Relaxed surfaces of Ge4Al2Se3Ga2Te (R3m)

Miller indices refer to the conventional cell with roughly a = 3.9 Å, c = 68.0 Å. A slab's termination, or an adsorbate's site, needn't be the most stable one. Unless it was free, the lattice is the bulk crystal's, which may come from another functional.

A (0001) slab (2 Al, 2 Ga, 4 Ge, 3 Se and 1 Te atoms), relaxed in r2SCAN+rVV10 with the first 4 atoms held:
12
Lattice="3.9113 0 0 -1.9556 3.3873 0 0 0 33.6525" pbc="T T F"
Ga 1.956 1.129 13.898
Te 0 0 15.22
Se 1.956 1.129 18.677
Al 0 0 19.724
Se 0 0 7.134
Ga 0 2.258 8.209
Ge 0 2.258 10.633
Ge 1.956 1.129 11.481
Ge 0 0 22.166
Ge 0 2.258 23.039
Al 0 2.258 25.481
Se 1.956 1.129 26.526

A (0001) slab (4 Al, 4 Ga, 8 Ge, 6 Se and 2 Te atoms), relaxed in r2SCAN+rVV10 with the first 12 atoms held:
24
Lattice="3.9113 0 0 -1.9556 3.3873 0 0 0 56.3303" pbc="T T F"
Se 1.956 1.129 18.677
Al 0 0 19.724
Ge 0 0 22.166
Ge 0 2.258 23.039
Al 0 2.258 25.483
Se 1.956 1.129 26.522
Se 0 2.258 29.808
Ga 1.956 1.129 30.885
Ge 1.956 1.129 33.309
Ge 0 0 34.158
Ga 0 0 36.576
Te 0 2.258 37.897
Se 0 0 7.134
Ga 0 2.258 8.21
Ge 0 2.258 10.634
Ge 1.956 1.129 11.482
Ga 1.956 1.129 13.9
Te 0 0 15.222
Se 0 0 41.357
Al 0 2.258 42.4
Ge 0 2.258 44.842
Ge 1.956 1.129 45.714
Al 1.956 1.129 48.157
Se 0 0 49.202
